Relaxed structures from a DFT study of atomic F adsorbed on bare WC(0001), ending in W

They can include metastable forms and reference structures, such as a clean host or a free molecule. Learned potentials proposed many of the starting structures, and made any amorphous part.

A slab (C36FW48), relaxed in r2SCAN+rVV10 with the first 36 atoms held:
85
Lattice="10.0706 0 0 -5.0353 8.7213 0 0 0 25" pbc="T T F"
W 0 0 5
W 5.035 0 5
W 2.518 1.454 5
W 7.553 1.454 5
W 0 2.907 5
W 5.035 2.907 5
W -2.518 4.361 5
W 2.518 4.361 5
W 0 5.814 5
W 5.035 5.814 5
W -2.518 7.268 5
W 2.518 7.268 5
C 1.679 0 6.416
C 6.714 0 6.416
C -0.839 1.454 6.416
C 4.196 1.454 6.416
C 1.679 2.907 6.416
C 6.714 2.907 6.416
C -0.839 4.361 6.416
C 4.196 4.361 6.416
C -3.357 5.814 6.416
C 1.679 5.814 6.416
C -0.839 7.268 6.416
C 4.196 7.268 6.416
W 0 0 7.833
W 5.035 0 7.833
W 2.518 1.454 7.833
W 7.553 1.454 7.833
W 0 2.907 7.833
W 5.035 2.907 7.833
W -2.518 4.361 7.833
W 2.518 4.361 7.833
W 0 5.814 7.833
W 5.035 5.814 7.833
W -2.518 7.268 7.833
W 2.518 7.268 7.833
C 1.677 0.002 9.255
C 6.715 0.002 9.255
C -0.839 1.455 9.261
C 4.195 1.454 9.255
C 1.677 2.908 9.255
C 6.715 2.907 9.255
C -0.839 4.36 9.254
C 4.197 4.361 9.254
C -3.356 5.814 9.255
C 1.68 5.816 9.255
C -0.839 7.269 9.253
C 4.197 7.27 9.255
W 5.035 0.002 10.667
W 2.513 1.455 10.672
W 7.551 1.454 10.675
W 0.001 2.91 10.675
W 5.034 2.908 10.667
W -2.515 4.358 10.672
W 2.518 4.363 10.667
W 0.001 5.816 10.667
W 5.037 5.815 10.667
W -2.517 7.268 10.667
W 2.52 7.272 10.672
W -5.034 8.72 10.674
C 6.712 0.003 12.111
C 4.194 1.452 12.101
C 9.23 1.452 12.122
C 1.675 2.909 12.11
C 6.712 2.903 12.11
C -0.836 4.359 12.11
C 4.195 4.36 12.105
C 1.679 5.815 12.1
C 6.713 5.812 12.101
C -0.84 7.267 12.105
C 4.199 7.268 12.11
C -3.36 8.718 12.11
W 2.545 1.454 13.462
W 7.517 1.455 13.476
W 0.018 2.939 13.475
W 5.043 2.909 13.453
W -2.532 4.385 13.462
W 2.515 4.354 13.453
W -0.005 5.81 13.453
W 5.029 5.819 13.453
W 2.502 7.242 13.462
W -2.52 7.276 13.453
W -5.017 8.691 13.476
W 0.007 8.719 13.453
F 9.224 1.443 14.856

A slab (C36FW48), relaxed in rev-vdW-DF2 with the first 36 atoms held:
85
Lattice="10.1008 0 0 -5.0504 8.7475 0 0 0 25.075" pbc="T T F"
W 0 0 5.015
W 5.05 0 5.015
W 2.526 1.458 5.015
W 7.576 1.458 5.015
W 0 2.916 5.015
W 5.05 2.916 5.015
W -2.526 4.374 5.015
W 2.526 4.374 5.015
W 0 5.831 5.015
W 5.05 5.831 5.015
W -2.526 7.29 5.015
W 2.526 7.29 5.015
C 1.684 0 6.435
C 6.734 0 6.435
C -0.842 1.458 6.435
C 4.209 1.458 6.435
C 1.684 2.916 6.435
C 6.734 2.916 6.435
C -0.841 4.374 6.435
C 4.209 4.374 6.435
C -3.367 5.831 6.435
C 1.684 5.831 6.435
C -0.842 7.29 6.435
C 4.209 7.29 6.435
W 0 0 7.856
W 5.05 0 7.856
W 2.526 1.458 7.856
W 7.576 1.458 7.856
W 0 2.916 7.856
W 5.05 2.916 7.856
W -2.526 4.374 7.856
W 2.526 4.374 7.856
W 0 5.831 7.856
W 5.05 5.831 7.856
W -2.526 7.29 7.856
W 2.526 7.29 7.856
C 1.682 0.001 9.282
C 6.735 0.002 9.282
C -0.841 1.459 9.288
C 4.207 1.459 9.283
C 1.682 2.916 9.282
C 6.735 2.916 9.282
C -0.841 4.373 9.282
C 4.209 4.374 9.281
C -3.366 5.831 9.283
C 1.685 5.834 9.282
C -0.842 7.29 9.281
C 4.209 7.292 9.282
W 0.001 0 10.706
W 5.05 0.002 10.7
W 2.521 1.459 10.704
W 7.575 1.459 10.706
W 0.001 2.918 10.706
W 5.05 2.917 10.699
W -2.523 4.371 10.704
W 2.526 4.376 10.699
W 0.001 5.833 10.699
W 5.052 5.832 10.7
W -2.525 7.29 10.699
W 2.528 7.294 10.704
C 6.734 0.004 12.146
C 4.208 1.457 12.136
C 1.679 2.918 12.146
C 6.733 2.911 12.145
C -0.838 4.372 12.145
C 4.208 4.373 12.142
C 1.684 5.832 12.135
C 6.733 5.831 12.136
C -0.842 7.289 12.142
C 4.212 7.292 12.146
C -3.371 8.745 12.145
C 9.258 1.457 12.157
W 2.553 1.459 13.5
W 7.54 1.46 13.516
W 0.018 2.948 13.514
W 5.059 2.918 13.491
W -2.539 4.399 13.5
W 2.523 4.368 13.491
W -0.005 5.827 13.491
W 5.045 5.838 13.492
W -2.528 7.299 13.491
W 2.51 7.263 13.5
W -5.032 8.718 13.516
W 0.007 8.746 13.492
F 9.252 1.446 14.923

A slab (C36FW48), relaxed in vdW-DF2 with the first 36 atoms held:
85
Lattice="10.3133 0 0 -5.1566 8.9315 0 0 0 25.6025" pbc="T T F"
W 0 0 5.12
W 5.156 0 5.12
W 2.579 1.489 5.12
W 7.735 1.489 5.12
W 0 2.977 5.12
W 5.156 2.977 5.12
W -2.579 4.466 5.12
W 2.579 4.466 5.12
W 0 5.954 5.12
W 5.156 5.954 5.12
W -2.579 7.443 5.12
W 2.579 7.443 5.12
C 1.719 0 6.571
C 6.876 0 6.571
C -0.859 1.489 6.571
C 4.297 1.489 6.571
C 1.719 2.977 6.571
C 6.876 2.977 6.571
C -0.859 4.466 6.571
C 4.297 4.466 6.571
C -3.438 5.954 6.571
C 1.72 5.954 6.571
C -0.859 7.443 6.571
C 4.297 7.443 6.571
W 0 0 8.022
W 5.156 0 8.022
W 2.579 1.489 8.022
W 7.735 1.489 8.022
W 0 2.977 8.022
W 5.156 2.977 8.022
W -2.579 4.466 8.022
W 2.579 4.466 8.022
W 0 5.954 8.022
W 5.156 5.954 8.022
W -2.579 7.443 8.022
W 2.579 7.443 8.022
C 1.717 0.001 9.476
C 6.877 0.002 9.476
C -0.859 1.489 9.482
C 4.295 1.489 9.476
C 1.718 2.978 9.476
C 6.877 2.977 9.476
C -0.859 4.465 9.475
C 4.297 4.466 9.474
C -3.437 5.953 9.476
C 1.72 5.956 9.476
C -0.86 7.444 9.474
C 4.298 7.445 9.476
W 5.155 0.001 10.92
W 2.573 1.489 10.925
W 7.733 1.489 10.929
W 0.001 2.979 10.928
W 5.155 2.977 10.92
W -2.575 4.461 10.925
W 2.578 4.468 10.919
W 0.002 5.956 10.919
W 5.158 5.954 10.92
W -2.578 7.441 10.92
W 2.581 7.448 10.925
W -5.156 8.93 10.929
C 6.873 0.005 12.397
C 4.293 1.487 12.385
C 9.452 1.487 12.414
C 1.714 2.98 12.396
C 6.872 2.969 12.396
C -0.855 4.463 12.396
C 4.296 4.464 12.39
C 1.719 5.955 12.384
C 6.875 5.95 12.385
C -0.861 7.441 12.39
C 4.302 7.444 12.397
C -3.444 8.925 12.396
W 2.609 1.488 13.778
W 7.688 1.489 13.797
W 0.022 3.017 13.794
W 5.164 2.979 13.768
W 2.577 4.458 13.767
W 7.718 4.492 13.778
W -0.007 5.95 13.767
W 5.149 5.958 13.768
W 2.56 7.412 13.778
W -2.581 7.451 13.768
W -5.134 8.892 13.797
W 0.006 8.928 13.768
F 9.445 1.475 15.235

A slab (C36FW48), relaxed in RPBE with the first 36 atoms held:
85
Lattice="10.1612 0 0 -5.0806 8.7998 0 0 0 25.225" pbc="T T F"
W 0 0 5.045
W 5.08 0 5.045
W 2.541 1.467 5.045
W 7.621 1.467 5.045
W 0 2.933 5.045
W 5.08 2.933 5.045
W -2.541 4.4 5.045
W 2.541 4.4 5.045
W 0 5.866 5.045
W 5.08 5.866 5.045
W -2.541 7.333 5.045
W 2.541 7.333 5.045
C 1.694 0 6.474
C 6.774 0 6.474
C -0.847 1.467 6.474
C 4.234 1.467 6.474
C 1.694 2.933 6.474
C 6.774 2.933 6.474
C -0.847 4.4 6.474
C 4.234 4.4 6.474
C -3.387 5.866 6.474
C 1.694 5.866 6.474
C -0.847 7.333 6.474
C 4.234 7.333 6.474
W 0 0 7.904
W 5.08 0 7.904
W 2.541 1.467 7.904
W 7.621 1.467 7.904
W 0 2.933 7.904
W 5.08 2.933 7.904
W -2.541 4.4 7.904
W 2.541 4.4 7.904
W 0 5.866 7.904
W 5.08 5.866 7.904
W -2.541 7.333 7.904
W 2.541 7.333 7.904
C 1.692 0.001 9.337
C 6.775 0.002 9.337
C -0.847 1.467 9.343
C 4.232 1.467 9.337
C 1.692 2.934 9.337
C 6.775 2.933 9.337
C -0.846 4.399 9.337
C 4.234 4.4 9.336
C -3.386 5.866 9.337
C 1.695 5.868 9.337
C -0.847 7.334 9.335
C 4.234 7.335 9.337
W 5.08 0.001 10.762
W 2.536 1.467 10.766
W 7.619 1.467 10.769
W 0.001 2.935 10.769
W 5.079 2.933 10.761
W -2.538 4.396 10.766
W 2.54 4.402 10.761
W 0.001 5.867 10.761
W 5.082 5.866 10.762
W -2.54 7.332 10.761
W 2.542 7.337 10.766
W -5.08 8.799 10.769
C 6.773 0.003 12.218
C 4.231 1.465 12.208
C 9.313 1.465 12.233
C 1.689 2.934 12.218
C 6.772 2.927 12.217
C -0.844 4.397 12.217
C 4.233 4.398 12.212
C 1.693 5.866 12.207
C 6.773 5.864 12.208
C -0.848 7.332 12.212
C 4.236 7.334 12.218
C -3.392 8.796 12.217
W 2.567 1.466 13.576
W 7.582 1.467 13.594
W 5.087 2.934 13.568
W 0.018 2.966 13.591
W 2.538 4.393 13.567
W 7.606 4.423 13.576
W -0.006 5.862 13.567
W 5.074 5.87 13.568
W -2.543 7.34 13.568
W 2.524 7.306 13.576
W -5.062 8.767 13.594
W 0.006 8.797 13.568
F 9.305 1.452 15.037
